Relaxed structures: P63mc PbI2(0001) [4H polytype] on R-3m RbSmO2(0001)

7 cells of PbI2(0001) on 12 of RbSmO2(0001), with [5-4-10] along [01-10]; the film is strained by +2.4% and +2.4% in the plane and −2.6% along its normal. The learned potential PET-MAD placed the film on the substrate, for up to three pairs of terminations. DFT then relaxed up to 6 Å on each side of the interface, with the rest of the substrate held and the rest of the film rigid, and the same atoms of each slab alone.

The interface (56 I, 72 O, 28 Pb, 36 Rb and 36 Sm atoms), relaxed in r2SCAN+rVV10:
228
Lattice="-10.7161 6.1869 0 -10.7161 -6.1869 0 0 0 60.48" pbc="T T F"
Rb -9.06 -3.172 6.988
Rb -17.99 -0.078 6.988
Rb -10.846 -0.078 6.988
Rb -3.702 -0.078 6.988
Rb -12.632 3.015 6.988
Rb -5.488 3.015 6.988
O -7.219 -4.167 8.798
O -16.149 -1.074 8.798
O -9.005 -1.074 8.798
O -1.861 -1.074 8.798
O -10.791 2.02 8.798
O -3.647 2.02 8.798
O -10.674 -4.099 8.919
O -19.604 -1.005 8.919
O -12.46 -1.005 8.919
O -5.316 -1.005 8.919
O -14.246 2.088 8.919
O -7.102 2.088 8.919
Sm -12.492 -5.149 9.871
Sm -14.278 -2.055 9.871
Sm -7.134 -2.055 9.871
Sm -16.064 1.038 9.871
Sm -8.92 1.038 9.871
Sm -10.706 4.132 9.871
Sm -8.949 -5.165 10.007
Sm -10.735 -2.072 10.007
Sm -3.591 -2.072 10.007
Sm -12.521 1.022 10.007
Sm -5.377 1.022 10.007
Sm -7.163 4.115 10.007
O -12.544 -3.116 11.044
O -5.4 -3.116 11.044
O -14.33 -0.023 11.044
O -7.186 -0.023 11.044
O -0.042 -0.023 11.044
O -8.972 3.07 11.044
O -16.053 -3.08 11.097
O -8.909 -3.08 11.097
O -17.839 0.014 11.097
O -10.695 0.014 11.097
O -3.551 0.014 11.097
O -12.481 3.107 11.097
Rb -10.716 -4.125 13.129
Rb -7.144 -4.125 13.129
Rb -16.074 -1.031 13.129
Rb -12.502 -1.031 13.129
Rb -8.93 -1.031 13.129
Rb -5.358 -1.031 13.129
Rb -1.786 -1.031 13.129
Rb -14.288 2.062 13.129
Rb -10.716 2.062 13.129
Rb -7.144 2.062 13.129
Rb -3.572 2.062 13.129
Rb -8.93 5.156 13.129
O -8.93 -5.156 15.202
O -14.288 -2.062 15.202
O -10.716 -2.062 15.202
O -7.144 -2.062 15.202
O -3.572 -2.062 15.202
O -16.074 1.031 15.202
O -12.502 1.031 15.202
O -8.93 1.031 15.202
O -5.358 1.031 15.202
O -1.786 1.031 15.202
O -10.716 4.125 15.202
O -7.144 4.125 15.202
Sm -12.502 -3.094 16.381
Sm -8.93 -3.094 16.381
Sm -5.358 -3.094 16.381
Sm -17.86 0 16.381
Sm -14.288 0 16.381
Sm -10.716 0 16.381
Sm -7.144 0 16.381
Sm -3.572 0 16.381
Sm 0 0 16.381
Sm -12.502 3.094 16.381
Sm -8.93 3.094 16.381
Sm -5.358 3.093 16.381
O -10.716 -4.125 17.56
O -7.144 -4.125 17.56
O -16.074 -1.031 17.56
O -12.502 -1.031 17.56
O -8.93 -1.031 17.56
O -5.358 -1.031 17.56
O -1.786 -1.031 17.56
O -14.288 2.062 17.56
O -10.716 2.062 17.56
O -7.144 2.062 17.56
O -3.572 2.062 17.56
O -8.93 5.156 17.56
Rb -8.93 -5.156 19.633
Rb -14.288 -2.062 19.633
Rb -10.716 -2.062 19.633
Rb -7.144 -2.062 19.633
Rb -3.572 -2.062 19.633
Rb -16.074 1.031 19.633
Rb -12.502 1.031 19.633
Rb -8.93 1.031 19.633
Rb -5.358 1.031 19.633
Rb -1.786 1.031 19.633
Rb -10.716 4.125 19.633
Rb -7.144 4.125 19.633
O -17.897 -0.017 21.637
O -5.39 3.068 21.644
O -10.676 -6.16 21.725
O -12.453 -3.067 21.727
O -8.968 -3.109 21.65
O -5.309 -3.058 21.729
O -14.233 0.034 21.719
O -10.748 -0.018 21.657
O -7.096 0.025 21.734
O -3.607 -0.022 21.66
O -12.535 3.077 21.659
O -8.886 3.117 21.724
Sm -14.279 -4.122 22.792
Sm -7.137 -4.115 22.779
Sm -16.063 -1.025 22.764
Sm -8.922 -1.026 22.802
Sm -1.781 -1.026 22.806
Sm -10.708 2.066 22.801
Sm -10.732 -4.132 22.969
Sm -12.511 -1.035 22.976
Sm -5.372 -1.038 22.984
Sm -14.299 2.057 22.973
Sm -7.156 2.054 22.973
Sm -8.948 5.146 22.956
O -14.347 -2.088 23.928
O -16.133 0.993 23.924
O -7.208 -2.106 23.952
O -8.989 0.998 23.952
O -1.848 1 23.957
O -10.774 4.091 23.952
O -17.771 -2.01 24.055
O -10.631 -2.013 24.088
O -3.489 -2.011 24.093
O -19.562 1.077 24.062
O -12.417 1.081 24.089
O -5.271 1.088 24.087
Rb -17.733 0.064 25.818
Rb -8.816 -3.061 25.887
Rb -15.921 -2.967 25.855
Rb -10.568 0.082 25.916
Rb -3.451 0.094 25.916
Rb -12.387 3.166 25.905
I -11.708 -4.922 29.142
I -13.271 -0.504 29.149
I -4.058 -2.247 29.178
I -8.623 -1.317 29.246
I -10.155 3.029 29.192
I -5.587 2.123 29.312
I -17.816 0.432 29.37
Pb -11.215 -2.256 30.999
Pb -12.73 2.143 30.998
Pb -6.582 -3.083 31.131
Pb -15.75 -1.379 31.133
Pb -20.423 -0.477 31.069
Pb -3.496 0.374 31.072
Pb -8.157 1.307 31.134
I -9.174 -3.992 32.822
I -10.736 0.377 32.831
I -12.215 4.76 32.847
I -13.691 -3.158 32.857
I -6.059 -0.427 32.882
I -15.246 1.31 32.851
I -7.634 3.979 32.866
I -11.691 -4.885 36.115
I -4.036 -2.233 36.115
I -8.629 -1.349 36.115
I -13.222 -0.465 36.115
I -17.814 0.418 36.115
I -5.567 2.186 36.115
I -10.16 3.07 36.115
Pb -9.139 -3.997 37.932
Pb -13.732 -3.113 37.932
Pb -6.078 -0.461 37.932
Pb -10.67 0.423 37.932
Pb -15.263 1.307 37.932
Pb -7.609 3.958 37.932
Pb -12.201 4.842 37.932
I -6.588 -3.116 39.751
I -11.181 -2.232 39.751
I -15.773 -1.349 39.751
I -20.366 -0.465 39.751
I -3.526 0.419 39.751
I -8.119 1.303 39.751
I -12.712 2.187 39.751
I -11.691 -4.883 42.989
I -4.036 -2.232 42.989
I -8.629 -1.348 42.989
I -13.222 -0.464 42.989
I -17.814 0.42 42.989
I -5.567 2.187 42.989
I -10.16 3.071 42.989
Pb -6.589 -3.116 44.807
Pb -11.181 -2.232 44.807
Pb -15.774 -1.348 44.807
Pb -20.366 -0.465 44.807
Pb -3.527 0.419 44.807
Pb -8.12 1.303 44.807
Pb -12.712 2.187 44.807
I -9.142 -3.999 46.627
I -13.735 -3.115 46.627
I -6.08 -0.464 46.627
I -10.673 0.42 46.627
I -15.266 1.304 46.627
I -7.611 3.956 46.627
I -12.204 4.84 46.627
I -11.687 -4.884 49.892
I -4.033 -2.233 49.892
I -8.625 -1.349 49.892
I -13.218 -0.465 49.892
I -17.811 0.419 49.892
I -5.564 2.186 49.892
I -10.156 3.07 49.892
Pb -9.134 -3.998 51.707
Pb -13.727 -3.114 51.707
Pb -6.073 -0.463 51.707
Pb -10.665 0.421 51.707
Pb -15.258 1.305 51.707
Pb -7.604 3.956 51.707
Pb -12.196 4.84 51.707
I -6.585 -3.117 53.531
I -11.178 -2.233 53.531
I -15.77 -1.349 53.531
I -20.363 -0.465 53.531
I -3.523 0.419 53.531
I -8.116 1.302 53.531
I -12.708 2.186 53.531

The strained slab of P63mc PbI2(0001) [4H polytype] alone (56 I and 28 Pb atoms), relaxed in r2SCAN+rVV10:
84
Lattice="-10.7161 6.1869 0 -10.7161 -6.1869 0 0 0 38.4" pbc="T T F"
I -11.695 -4.906 7.028
I -4.036 -2.256 7.025
I -8.631 -1.373 7.026
I -13.229 -0.487 7.027
I -17.817 0.398 7.025
I -5.574 2.163 7.024
I -10.164 3.046 7.026
Pb -11.182 -2.253 8.85
Pb -6.588 -3.136 8.85
Pb -15.779 -1.371 8.85
Pb -20.368 -0.486 8.851
Pb -3.531 0.398 8.851
Pb -8.12 1.28 8.851
Pb -12.712 2.165 8.851
I -9.14 -4.02 10.666
I -13.736 -3.137 10.668
I -6.082 -0.486 10.672
I -10.673 0.399 10.668
I -15.264 1.282 10.669
I -7.612 3.933 10.67
I -12.204 4.817 10.668
I -11.692 -4.904 13.96
I -4.038 -2.252 13.96
I -8.63 -1.369 13.96
I -13.223 -0.485 13.96
I -17.816 0.399 13.96
I -5.569 2.167 13.96
I -10.161 3.051 13.96
Pb -9.141 -4.016 15.777
Pb -13.733 -3.132 15.777
Pb -6.079 -0.48 15.777
Pb -10.672 0.404 15.777
Pb -15.264 1.287 15.777
Pb -7.61 3.939 15.777
Pb -12.203 4.823 15.777
I -6.59 -3.136 17.596
I -11.182 -2.252 17.596
I -15.775 -1.368 17.596
I -20.367 -0.484 17.596
I -3.528 0.4 17.596
I -8.12 1.284 17.596
I -12.713 2.168 17.596
I -11.692 -4.903 20.834
I -4.038 -2.251 20.834
I -8.63 -1.367 20.834
I -13.223 -0.483 20.834
I -17.816 0.401 20.834
I -5.569 2.168 20.834
I -10.161 3.052 20.834
Pb -6.59 -3.135 22.652
Pb -11.183 -2.251 22.652
Pb -15.775 -1.368 22.652
Pb -20.368 -0.484 22.652
Pb -3.528 0.4 22.652
Pb -8.121 1.284 22.652
Pb -12.713 2.168 22.652
I -9.143 -4.018 24.472
I -13.736 -3.134 24.472
I -6.082 -0.483 24.472
I -10.674 0.401 24.472
I -15.267 1.285 24.472
I -7.613 3.937 24.472
I -12.205 4.82 24.472
I -11.689 -4.904 27.737
I -4.034 -2.252 27.737
I -8.627 -1.368 27.737
I -13.219 -0.484 27.737
I -17.812 0.4 27.737
I -5.565 2.167 27.737
I -10.158 3.051 27.737
Pb -9.136 -4.017 29.552
Pb -13.729 -3.133 29.552
Pb -6.074 -0.482 29.552
Pb -10.667 0.402 29.552
Pb -15.259 1.286 29.552
Pb -7.605 3.937 29.552
Pb -12.198 4.821 29.552
I -6.586 -3.136 31.377
I -11.179 -2.252 31.377
I -15.772 -1.368 31.377
I -20.364 -0.485 31.377
I -3.525 0.399 31.377
I -8.117 1.283 31.377
I -12.71 2.167 31.377
